Relaxed structures: amorphous SiO2/HfO2 with an oxide layer of 50% Sc and 50% Ti

Each slab has the added oxide between SiO2 below and HfO2 above. Learned potentials melted, quenched and relaxed it. DFT then relaxed only its middle, for up to 12 steps.

A slab (Hf24O110Sc4Si24Ti4), relaxed in r2SCAN:
166
Lattice="10.5 0 0 0 10.5 0 0 0 29" pbc="T T F"
O 9.739 0.756 5.332
O 1.187 9.284 5.461
O 8.251 6.157 5.743
O 9.006 8.667 5.659
O 8.738 3.546 5.758
Si 10.173 9.781 5.918
O 2.245 6.961 6.118
O 3.973 8.956 6.061
O 6.047 0.08 6.176
Si 9.345 2.083 6.242
O 5.645 2.652 6.268
O 3.972 4.904 6.267
O 6.487 8.022 6.33
Si 2.411 8.58 6.333
Si 8.047 7.609 6.456
Si 8.325 4.835 6.68
Si 5.438 9.182 6.736
O 3.032 2.526 6.786
O 0.265 2.458 6.908
Si 4.377 3.445 6.899
Si 6.451 1.424 6.98
Si 2.793 5.747 7.046
O 8.058 1.578 7.102
Si 1.647 2.975 7.54
O 1.712 4.614 7.518
O 6.914 4.845 7.527
O 10.213 9.863 7.539
O 9.506 5.06 7.793
O 2.159 9.079 7.869
O 8.411 7.379 8.065
O 3.34 6.514 8.359
O 5.422 9.258 8.379
O 5.941 1.275 8.513
O 4.755 3.789 8.46
O 0.404 7.352 8.462
Si 0.667 8.96 8.482
Si 9.608 6.411 8.691
Si 6.05 4.673 8.908
O 1.731 2.239 8.97
Si 5.821 10.433 9.392
O 5.587 6.111 9.514
Si 4.079 6.624 9.772
O 0.727 9.426 10.002
O 7.25 10.028 10.006
O 6.856 3.929 10.071
O 9.487 5.938 10.245
O 3.988 8.097 10.384
Si 1.432 2.592 10.533
O 4.748 0.035 10.611
O 0.042 3.472 10.561
O 9.458 0.617 10.861
O 3.335 5.722 10.865
Si 0.386 10.444 11.191
Si 7.987 0.113 11.311
O 1.404 1.178 11.289
Si 10.064 4.845 11.3
O 2.498 3.433 11.426
Si 4.378 9.204 11.463
Sc 7.169 3.268 11.834
O 7.228 1.372 11.929
Si 2.472 4.967 11.967
O 0.895 5.449 12.022
O 8.91 4.396 12.406
O 5.61 8.721 12.401
O 8.191 9.4 12.367
O 3.135 9.476 12.475
O 0.364 9.634 12.577
O 2.985 5.304 13.447
O 9.886 7.186 13.51
Ti 9.487 8.883 13.513
O 6.596 3.503 13.742
O 5.444 6.516 14.098
Ti 5.945 8.173 14.092
Si 2.944 9.329 14.056
Ti 8.83 4.278 14.426
O 2.185 0.087 14.738
Sc 0.818 6.466 14.685
O 2.209 8.015 14.714
O 0.139 4.377 14.761
O 4.428 9.126 14.81
O 7.67 8.592 14.919
Hf 4.106 5.237 15.159
O 10.177 9.74 15.153
Si 6.429 2.957 15.272
O 3.08 3.318 15.271
O 8.108 2.784 15.511
O 8.304 5.503 15.464
Si 0.951 0.112 15.823
O 5.854 1.525 15.779
O 0.507 1.705 15.955
Ti 1.534 3.52 15.967
O 5.628 4.171 16.003
O 2.163 5.576 16.087
O 10.136 7.186 16.293
O 4.625 6.728 16.55
Sc 3.306 8.355 16.61
Hf 8.803 8.798 16.567
Hf 9.137 1.893 17.145
O 1.548 9.985 17.217
O 9.767 3.746 17.417
Hf 9.2 5.75 17.458
O 9.645 10.445 17.45
Hf 5.742 0.669 17.582
O 7.171 9.698 17.626
O 4.319 9.701 17.669
O 1.825 3.503 17.773
O 7.347 4.932 18.063
O 7.368 1.962 18.15
O 3.963 4.661 18.214
Sc 2.205 5.694 18.186
Hf 5.547 5.798 18.162
O 8.331 7.497 18.156
O 2.934 7.54 18.424
O 0.294 5.679 18.614
O 4.846 1.882 18.821
Hf 0.541 0.132 19.141
O 9.89 1.838 19.069
O 5.674 7.442 19.285
Hf 0.383 3.602 19.388
Hf 3.459 3.057 19.483
Hf 7.339 3.476 19.515
Hf 3.981 8.845 19.524
Hf 7.41 8.783 19.482
O 1.824 1.877 19.63
O 9.189 9.766 19.946
O 5.743 9.939 19.945
O 9.041 4.364 20.016
O 5.699 4.487 19.98
O 2.128 4.608 20.048
O 2.213 9.776 19.965
O 0.375 3.319 21.624
O 3.9 3.32 21.627
O 7.388 3.317 21.63
O 0.39 8.57 21.622
O 3.91 8.572 21.62
O 7.4 8.569 21.625
O 0.391 0.598 21.815
O 3.895 0.599 21.813
O 7.394 0.599 21.822
O 0.392 5.845 21.822
O 3.898 5.847 21.823
O 7.394 5.848 21.828
Hf 2.143 4.739 22.107
Hf 5.645 4.734 22.116
Hf 9.14 4.733 22.113
Hf 2.144 9.989 22.1
Hf 5.646 9.984 22.103
Hf 9.142 9.984 22.106
Hf 0.387 2.071 23.207
Hf 3.892 2.07 23.208
Hf 7.39 2.071 23.215
Hf 0.396 7.323 23.208
Hf 3.901 7.325 23.207
Hf 7.398 7.324 23.214
O 2.141 0.93 23.625
O 5.637 0.924 23.631
O 9.142 0.925 23.633
O 2.134 3.369 23.574
O 5.639 3.367 23.592
O 9.133 3.368 23.591
O 2.147 6.183 23.631
O 5.645 6.179 23.639
O 9.149 6.177 23.637
O 2.151 8.623 23.571
O 5.651 8.621 23.583
O 9.146 8.62 23.585

A slab (Hf24O110Sc4Si24Ti4), relaxed in r2SCAN:
166
Lattice="10.5 0 0 0 10.5 0 0 0 29" pbc="T T F"
O 0.157 7.94 5.418
O 8.508 2.124 5.451
O 2.84 7.321 5.501
O 8 7.351 5.462
O 0.565 1.267 5.605
O 2.162 9.77 5.615
O 5.884 2.443 5.69
O 5.411 6.386 5.666
O 3.276 1.653 5.822
O 7.429 4.682 5.819
O 9.048 9.944 5.817
Si 1.643 8.293 5.998
Si 9.534 1 6.084
Si 7.337 3.072 6.124
Si 6.974 6.236 6.137
Si 9.2 8.319 6.068
Si 1.981 0.748 6.231
Si 3.934 6.487 6.36
Si 4.66 1.943 6.64
O 3.195 5.057 6.585
O 4.979 0.571 7.456
O 1.437 8.235 7.595
O 9.583 1.3 7.687
O 7.467 2.858 7.732
O 4.41 3.12 7.729
O 7.012 6.582 7.739
O 9.196 7.953 7.671
O 4.149 7.168 7.802
O 1.915 0.639 7.876
Si 3.121 4.091 7.873
O 1.792 3.168 8.005
O 7.395 0.229 8.302
Si 8.22 1.629 8.491
Si 5.835 0.018 8.709
Si 8.152 7.243 8.699
O 5.404 9.003 8.89
Si 1.863 1.843 8.968
Si 4.163 8.052 9.131
Si 1.256 8.712 9.137
O 3.407 4.849 9.29
O 0.378 9.969 9.519
O 2.826 8.857 9.576
O 8.518 5.98 9.665
O 7.645 8.371 9.752
O 0.622 1.864 9.922
O 3.207 1.939 9.937
O 8.73 1.533 10.028
O 0.577 7.475 9.999
O 5.51 0.696 10.118
O 4.421 7.03 10.359
Si 10.126 0.615 10.5
Si 3.591 5.683 10.643
Si 4.558 1.79 10.784
O 5.564 3.086 10.884
O 9.223 9.813 11.244
O 2.115 5.821 11.273
Si 8.508 5.831 11.281
Si 0.743 6.632 11.348
Si 8.019 8.791 11.274
O 10.073 5.535 11.614
O 7.558 4.62 11.84
O 0.27 0.906 12.043
O 4.37 5.126 11.958
O 8.174 7.291 11.97
Si 6.607 3.325 12.113
O 6.965 9.666 12.23
O 4.289 1.334 12.347
O 7.473 1.96 12.387
O 0.806 7.541 12.731
Si 7.388 0.497 13.074
O 5.663 3.437 13.482
Si 10.397 0.854 13.565
Ti 4.077 4.76 13.668
O 8.841 0.232 13.881
O 3.076 3.147 13.889
Ti 4.5 1.803 14.084
O 10.498 2.312 14.246
O 2.426 5.674 14.239
O 6.263 0.662 14.271
Sc 1.25 3.795 14.431
Ti 0.995 6.823 14.363
O 10.363 5.427 14.464
O 0.751 10.289 14.501
O 5.02 5.647 14.94
O 3.768 0.47 15.144
O 7.525 4.361 15.585
O 0.597 7.921 15.842
Sc 9.494 9.68 15.814
O 4.741 2.977 15.882
O 7.7 8.524 15.88
Sc 9.391 4.68 16.041
Sc 6.48 10.137 16.015
Ti 5.854 4.49 16.07
Hf 2.127 10.322 16.098
O 0.813 3.753 16.393
O 8.19 0.581 16.646
O 0.37 0.291 16.968
O 2.747 8.829 17.244
O 2.467 1.592 17.262
O 9.376 6.156 17.45
O 5.871 0.898 17.512
O 5.775 6.1 17.487
O 5.766 8.756 17.583
Hf 0.55 2.237 17.735
O 9.16 3.443 17.683
Hf 7.574 7.555 17.74
O 9.358 8.691 17.703
O 2.367 6.326 17.786
Hf 4.297 2.154 17.873
O 6.104 3.47 17.87
Hf 0.608 7.477 17.973
Hf 7.702 1.943 18.146
Hf 4.111 7.498 18.071
O 9.65 1.328 18.908
Hf 9.267 4.81 19.248
O 3.905 3.57 19.305
Hf 5.888 4.885 19.29
O 7.615 5.969 19.274
Hf 9.282 9.921 19.324
Hf 5.643 10.087 19.292
O 4.269 0.929 19.432
O 0.88 3.399 19.43
Hf 2.343 5.003 19.362
O 0.482 5.966 19.444
O 7.436 0.58 19.562
O 4.166 6.014 19.554
O 7.606 8.579 19.557
O 0.465 8.679 19.616
O 4.283 8.566 19.706
O 7.667 3.43 19.783
O 2.364 4.533 21.368
O 5.861 4.54 21.365
O 9.362 4.534 21.363
O 2.365 9.782 21.367
O 5.862 9.789 21.363
O 9.359 9.785 21.364
O 2.361 2.005 21.559
O 5.861 2.012 21.558
O 9.363 2.007 21.559
O 2.361 7.254 21.561
O 5.862 7.262 21.564
O 9.362 7.257 21.554
Hf 0.613 3.121 21.849
Hf 4.111 3.125 21.849
Hf 7.612 3.126 21.846
Hf 0.612 8.371 21.846
Hf 7.612 8.376 21.847
Hf 4.11 8.374 21.851
Hf 5.861 0.539 22.948
Hf 9.36 0.536 22.949
Hf 9.361 5.787 22.946
Hf 2.361 0.535 22.951
Hf 2.361 5.785 22.953
Hf 5.861 5.788 22.952
O 0.611 4.491 23.32
O 4.113 4.493 23.324
O 7.612 4.494 23.32
O 0.61 9.741 23.318
O 4.113 9.743 23.324
O 7.612 9.744 23.322
O 0.611 1.683 23.378
O 4.111 1.684 23.375
O 7.61 1.686 23.373
O 0.609 6.934 23.375
O 4.109 6.934 23.379
O 7.614 6.936 23.374

A slab (Hf24O110Sc4Si24Ti4), relaxed in r2SCAN:
166
Lattice="10.5 0 0 0 10.5 0 0 0 29" pbc="T T F"
O 2.934 7.616 5.16
O 2.021 5.082 5.313
O 2.283 10.496 5.528
O 10.009 3.853 5.678
O 4.697 5.555 5.718
Si 3.159 6.142 5.843
O 1.854 2.555 5.933
O 7.084 4.106 5.934
Si 2.674 8.983 6.042
Si 1.091 3.98 6.112
O 6.705 0.15 6.292
Si 2.622 1.268 6.511
O 4.266 1.364 6.499
Si 8.585 3.684 6.525
O 9.384 10.019 6.488
Si 6.032 5.204 6.608
O 4.204 9.258 6.619
Si 5.177 0.056 6.898
O 8.49 2.088 6.869
O 6.965 6.523 6.861
O 1.292 8.655 6.873
Si 8.154 0.487 7.019
O 9.471 7.399 7.091
Si 10.236 8.835 7.284
O 2.877 6.383 7.431
O 1.141 4.42 7.678
O 8.774 4.814 7.705
Si 8.352 6.4 7.724
O 2.164 1.002 8.071
O 5.543 4.683 8.081
Si 2.068 5.465 8.494
O 5.476 10.496 8.461
O 8.065 0.122 8.598
O 3.833 2.892 8.586
O 10.206 9.215 8.865
Si 4.545 4.188 9.223
O 8.039 6.753 9.222
Si 2.779 1.891 9.285
O 1.027 6.436 9.274
O 3.238 5.099 9.549
Si 9.029 9.931 9.731
Si 4.811 10.361 9.975
O 1.638 2.725 10.05
O 3.704 1.013 10.247
O 3.92 9.029 10.472
O 5.298 3.947 10.611
O 8.206 8.867 10.628
Si 8.226 7.244 10.733
O 9.817 0.347 10.819
Si 0.768 6.487 10.855
O 6.009 0.084 11.014
O 9.748 6.808 11.229
Si 1.123 3.463 11.394
O 10.053 3.13 11.518
O 1.217 5.072 11.471
O 1.725 10.164 11.533
O 7.112 6.577 11.626
O 1.8 7.541 11.602
Si 2.756 8.918 11.611
Si 0.243 0.02 12.12
Si 5.819 3.639 12.095
O 7.447 3.78 12.18
Si 6.289 0.764 12.466
O 7.851 1.225 12.49
O 5.405 2.148 12.559
O 2.137 2.996 12.573
Ti 8.88 2.693 12.818
O 10.303 9.108 12.878
O 0.255 1.252 13.177
O 3.237 8.74 13.162
O 5.383 4.638 13.292
Sc 7.48 5.713 13.344
O 5.85 10.364 13.688
O 9.183 4.479 13.82
O 8.215 7.515 13.86
Sc 1.712 7.633 14.041
Si 9.252 8.669 14.101
Ti 1.878 2.297 14.197
O 2.697 0.719 14.637
Sc 4.476 9.523 14.731
O 8.699 10.067 14.663
O 8.899 2.224 14.812
O 3.296 3.326 15.023
O 10.427 8.075 15.087
O 5.253 7.829 15.17
Hf 5.276 3.942 15.304
O 6.864 5.244 15.347
O 1.647 6.044 15.279
O 0.817 3.382 15.387
Si 9.226 0.798 15.545
Ti 9.582 3.987 15.506
O 2.224 8.681 15.76
O 0.294 0.6 15.965
Ti 2.033 10.413 16.194
O 9.531 5.656 16.368
Hf 6.433 6.952 16.405
O 5.934 2.53 16.563
Hf 2.461 4.483 16.566
O 4.383 5.116 16.564
Hf 0.475 7.017 16.702
O 7.878 8.248 16.709
O 4.059 10.328 16.69
O 8.292 0.783 16.892
O 8.763 3.436 17.215
O 2.624 2.775 17.77
O 2.287 6.785 17.76
O 5.244 7.674 17.925
Hf 7.25 2.295 18.024
O 0.865 4.619 17.961
Hf 8.236 9.556 18.111
O 2.151 10.355 18.078
Sc 3.995 1.282 18.256
O 7.233 5.992 18.303
Hf 9.051 5.077 18.424
Hf 3.477 8.592 18.38
O 10.135 6.866 18.568
O 10.069 9.62 18.564
O 7.325 0.591 19.175
O 5.479 2.429 19.255
Hf 1.418 3.189 19.508
O 4.593 10.086 19.459
O 7.848 3.733 19.631
Hf 1.385 6.364 19.602
O 1.703 8.37 19.612
Hf 6.049 6.97 19.686
O 7.329 8.659 19.708
Hf 0.978 10.302 19.77
O 2.638 1.479 19.934
O 2.697 4.755 19.903
O 3.947 7.45 20.034
O 10.457 1.574 20.112
O 10.31 4.747 20.149
Hf 6.302 10.161 20.775
Hf 6.261 3.383 20.89
O 5.417 5.337 20.873
O 7.799 6.544 21.193
O 7.097 1.683 21.537
O 5.777 8.078 21.484
O 2.25 9.887 21.483
O 1.886 3.243 21.608
O 2.104 6.502 21.623
O 10.261 9.862 21.607
Hf 3.462 1.25 21.745
Hf 9.067 1.108 21.897
O 4.51 3.069 21.898
Hf 3.404 4.863 21.922
Hf 9.101 4.93 21.863
O 10.147 6.721 21.861
Hf 3.693 8.287 21.931
O 9.756 3.026 22.102
O 4.689 10.211 22.169
Hf 8.763 8.23 22.268
O 7.76 10.024 22.266
O 7.191 4.443 22.642
Hf 6.318 6.307 22.721
O 4.323 6.454 22.983
Hf 1.069 9.96 23.196
Hf 0.893 3.075 23.302
Hf 1.007 6.613 23.322
O 2.281 1.292 23.408
O 10.277 1.11 23.59
O 2.273 4.718 23.631
O 10.297 4.901 23.643
O 2.362 8.338 23.562
O 7.593 7.434 23.673
O 10.335 8.371 23.746

A slab (Hf24O110Sc4Si24Ti4), relaxed in r2SCAN:
166
Lattice="10.5 0 0 0 10.5 0 0 0 29" pbc="T T F"
O 0.076 7.246 5.196
O 2.615 6.814 5.372
O 7.717 6.801 5.726
O 3.907 4.44 5.777
O 1.752 9.341 5.838
O 5.443 2.107 5.863
O 6.523 4.466 5.914
Si 1.427 7.761 5.948
O 3.986 0.092 6.022
O 5.176 6.732 6.015
Si 9.23 7.217 6.125
Si 3.738 6.014 6.205
O 6.92 10.473 6.208
Si 5.208 3.607 6.34
O 9.103 8.836 6.311
Si 5.449 0.635 6.542
Si 6.545 5.991 6.481
Si 2.524 10.424 6.77
O 1.488 1.186 6.996
Si 8.323 10.082 6.979
O 9.348 0.839 7.181
O 10.342 3.313 7.21
O 9.539 5.99 7.17
O 1.266 7.563 7.565
Si 0.108 1.765 7.69
O 3.376 6.123 7.79
O 5.057 3.62 7.956
Si 10.142 4.735 7.99
O 6.45 5.825 8.132
O 5.37 0.556 8.162
O 2.964 9.984 8.289
O 7.96 9.428 8.405
O 1.083 5.178 8.601
Si 2.001 6.512 8.561
Si 5.653 4.68 9.02
Si 4.172 0.146 9.167
O 0.177 1.599 9.291
O 9.304 4.805 9.393
O 3.646 1.617 9.733
O 6.606 3.665 9.896
Si 8.29 8.921 9.899
O 8.927 7.403 9.955
O 4.692 5.402 10.094
O 2.396 6.707 10.095
O 4.655 9.771 10.4
O 9.181 10.148 10.44
Si 9.818 1.139 10.619
Si 9.107 5.906 10.599
O 2.596 3.972 10.705
O 8.763 2.367 10.835
Si 3.25 5.485 10.813
O 6.975 8.744 10.813
Si 3.31 2.513 11.034
Si 7.616 3.513 11.161
O 7.99 5.093 11.449
Si 5.856 9.674 11.495
O 0.334 0.842 11.822
O 10.234 6.112 11.783
O 6.535 0.585 11.897
O 2.683 1.464 12.13
O 4.471 3.003 12.083
O 3.326 6.105 12.306
O 7.066 3.019 12.601
O 5.203 9.049 12.808
O 2.132 8.575 12.895
Ti 1.442 10.427 12.993
Si 6.819 1.538 13.203
Si 2.455 7.052 13.312
Si 10.171 6.08 13.41
Ti 3.862 2.127 13.607
O 1.257 6.09 13.866
O 8.043 1.068 14.132
O 5.472 1.506 14.131
O 9.491 7.409 14.062
O 0.181 10.171 14.15
O 9.571 4.815 14.175
O 2.608 0.785 14.383
Hf 4.96 8.256 14.552
O 0.081 2.312 14.721
O 3.398 6.963 14.679
O 3.118 3.312 14.831
O 6.361 6.973 14.751
Hf 9.418 0.615 15.466
Ti 1.64 1.895 15.56
Si 9.533 7.892 15.619
Sc 2.969 5.123 15.756
O 8.638 9.264 15.842
Hf 9.753 3.83 15.876
O 4.801 9.314 16.1
O 0.516 8.002 16.218
O 7.823 4.281 16.324
O 4.846 4.926 16.374
Hf 6.767 5.998 16.369
O 0.889 0.658 16.546
O 1.279 3.662 16.541
O 8.645 6.923 16.633
O 8.996 2.152 16.853
O 6.219 7.5 17.728
O 3.018 7.76 17.844
Sc 1.288 9.011 17.763
O 2.802 5.139 17.913
Sc 8.034 8.778 17.937
O 9.932 4.576 18.014
O 6.513 10.098 18.035
O 2.951 10.294 17.973
Hf 4.581 9.101 18.067
O 9.816 9.748 18.127
Hf 4.663 4.001 18.213
Hf 7.993 3.527 18.334
O 6.522 5.046 18.296
O 6.055 2.537 18.497
Ti 1.411 3.672 18.493
O 3.133 2.727 18.615
O 0.748 2.148 19.175
O 0.91 7.344 19.255
Hf 2.821 6.548 19.43
O 8.251 7.31 19.431
Sc 2.74 0.913 19.549
O 8.344 1.978 19.523
Hf 9.862 6.075 19.52
Hf 9.902 0.614 19.552
Hf 6.557 0.833 19.555
Hf 6.326 6.539 19.625
O 4.637 7.634 19.774
O 4.594 5.025 19.946
O 4.683 10.467 19.925
O 8.27 4.742 20.046
O 1.211 4.856 19.975
O 1.171 10.155 20.034
O 8.125 10.043 20.076
O 2.907 0.823 21.673
O 6.413 0.818 21.671
O 9.916 0.823 21.674
O 2.903 6.071 21.656
O 6.413 6.065 21.652
O 9.92 6.07 21.654
O 6.415 8.791 21.85
O 2.915 3.542 21.866
O 6.414 3.536 21.857
O 9.915 3.541 21.866
O 2.913 8.795 21.856
O 9.918 8.795 21.856
Hf 1.164 4.658 22.145
Hf 4.665 4.653 22.14
Hf 8.165 4.652 22.14
Hf 4.665 9.909 22.148
Hf 8.166 9.908 22.149
Hf 1.165 9.914 22.154
Hf 2.913 7.32 23.242
Hf 6.415 7.317 23.236
Hf 9.917 7.318 23.241
Hf 2.914 2.072 23.26
Hf 6.415 2.069 23.257
Hf 9.915 2.071 23.261
O 1.164 0.776 23.636
O 4.665 0.773 23.626
O 8.165 0.771 23.629
O 1.163 6.026 23.619
O 4.663 6.024 23.607
O 8.166 6.021 23.608
O 1.165 3.22 23.679
O 4.668 3.218 23.679
O 8.161 3.216 23.678
O 1.165 8.468 23.673
O 4.667 8.464 23.668
O 8.164 8.461 23.666

A slab (Hf24O110Sc4Si24Ti4), relaxed in r2SCAN:
166
Lattice="10.5 0 0 0 10.5 0 0 0 29" pbc="T T F"
O 3.533 9.895 5.346
O 1.272 0.677 5.434
O 3.287 2.171 5.401
O 3.229 7.18 5.695
O 9.991 2.781 5.788
Si 2.821 0.724 5.949
O 2.45 4.68 5.912
O 9.232 0.253 6.138
O 5.011 3.895 6.089
Si 0.002 1.269 6.195
O 7.404 2.807 6.245
Si 3.462 3.5 6.308
Si 3.416 8.642 6.376
Si 2.376 6.126 6.606
Si 8.826 3.444 6.716
O 8.62 5.064 6.815
O 0.836 6.633 6.768
Si 6.089 3.212 7.093
O 1.993 8.897 7.172
O 4.726 8.61 7.309
O 7.237 9.408 7.263
Si 8.752 9.887 7.437
O 6.768 6.92 7.509
O 3.221 0.674 7.555
O 9.786 8.64 7.609
Si 0.744 7.982 7.698
O 0.48 1.343 7.755
O 5.498 1.942 7.915
O 3.233 3.182 7.907
Si 7.53 5.58 7.931
Si 6.188 8.374 7.927
O 6.457 4.384 8.144
O 3.021 6.167 8.121
O 9.069 2.975 8.258
Si 3.953 1.817 8.456
O 8.807 0.345 8.756
Si 9.789 1.639 8.815
O 1.125 7.574 9.238
O 8.384 5.921 9.257
Si 2.557 6.831 9.54
O 6.148 8.374 9.541
O 3.203 1.639 9.923
O 0.235 1.924 10.097
O 3.646 7.907 10.051
O 0.017 4.948 10.556
Si 1.757 1.828 10.749
O 2.46 5.692 10.663
Si 9.069 5.654 10.675
Si 5.105 8.044 10.739
O 1.9 3.265 11.536
O 8.148 4.605 11.495
Si 1.353 4.817 11.464
O 5.417 6.681 11.591
O 9.114 6.991 11.578
O 1.525 0.51 11.69
O 5.262 9.296 11.739
O 9.355 0.974 12.702
Ti 0.244 10.211 12.696
O 0.627 8.296 12.767
O 6.062 4.557 13.012
Si 7.672 4.574 13.01
O 1.167 5.352 12.984
Si 5.132 5.904 12.993
Si 4.449 9.507 13.126
O 3.967 0.548 13.236
O 3.34 8.363 13.194
O 3.604 5.551 13.311
Ti 9.571 7.483 13.29
O 8.351 3.306 13.715
O 8.724 8.967 13.683
O 6.879 1.081 13.833
Si 8.377 1.678 13.788
O 8.114 5.963 13.888
Sc 2.142 7.076 13.966
Ti 2.66 4.02 14.238
O 5.68 6.76 14.281
O 0.889 10.386 14.313
O 1.227 2.878 14.412
O 5.434 9.503 14.457
O 4.138 3.023 14.582
Hf 4.899 1.227 14.822
O 0.051 6.944 15.022
Sc 7.277 9.761 15.016
Si 7.018 6.446 15.117
O 8.988 1.391 15.291
O 2.423 4.97 15.706
O 2.464 8.237 15.818
Ti 1.767 9.968 15.795
Hf 0.045 2.576 15.899
O 7.446 7.804 15.911
O 3.275 0.651 15.969
O 7.025 5.169 16.079
O 9.882 4.584 16.213
O 6.448 0.628 16.412
Si 10.435 6.099 16.369
O 0.899 0.939 16.662
O 0.803 9.201 17.417
O 1.163 6.283 17.467
O 1.286 3.09 17.63
O 9.298 6.513 17.553
O 9.173 2.688 17.692
O 3.867 2.893 17.719
Hf 8.058 4.598 17.685
Sc 2.653 4.667 17.767
O 3.79 6.426 17.79
O 8.649 9.865 17.814
Hf 7.713 1.182 17.903
Hf 2.546 1.352 17.856
Hf 2.44 8.018 17.933
Sc 7.838 7.953 18.027
O 3.335 9.859 18.052
O 6.74 3.168 18.203
O 6.931 6.011 18.657
O 6.043 8.421 18.695
Hf 10.294 9.807 19.144
O 6.222 0.901 19.227
O 1.053 1.028 19.297
Hf 5.104 2.785 19.276
Hf 0.008 2.858 19.299
Hf 5.111 6.506 19.261
Hf 4.87 9.88 19.324
Hf 0.032 6.308 19.373
O 1.222 4.675 19.524
O 1.117 8.014 19.534
O 9.123 4.597 19.616
O 9.047 1.127 19.735
O 3.754 1.232 19.735
O 4.218 4.628 19.684
O 9.047 8.07 19.733
O 3.8 8.077 19.803
O 4.988 2.866 21.394
O 10.24 2.86 21.41
O 4.989 6.367 21.39
O 10.24 6.363 21.411
O 4.987 9.868 21.393
O 10.238 9.859 21.408
O 2.462 2.866 21.592
O 7.714 2.869 21.599
O 2.459 6.365 21.587
O 7.716 6.37 21.599
O 2.46 9.863 21.589
O 7.712 9.872 21.6
Hf 3.579 1.115 21.875
Hf 8.83 1.119 21.894
Hf 3.578 4.618 21.874
Hf 8.831 4.618 21.895
Hf 3.578 8.115 21.872
Hf 8.83 8.121 21.893
Hf 0.999 2.862 22.989
Hf 6.24 2.869 22.982
Hf 0.998 6.363 22.989
Hf 6.24 6.37 22.979
Hf 0.998 9.861 22.987
Hf 6.239 9.871 22.982
O 4.947 4.623 23.349
O 4.948 8.12 23.346
O 2.15 1.112 23.407
O 4.949 1.122 23.35
O 7.391 1.122 23.417
O 10.208 1.112 23.363
O 2.146 4.617 23.407
O 7.388 4.62 23.412
O 10.203 4.611 23.367
O 2.147 8.11 23.407
O 7.388 8.122 23.413
O 10.203 8.119 23.366
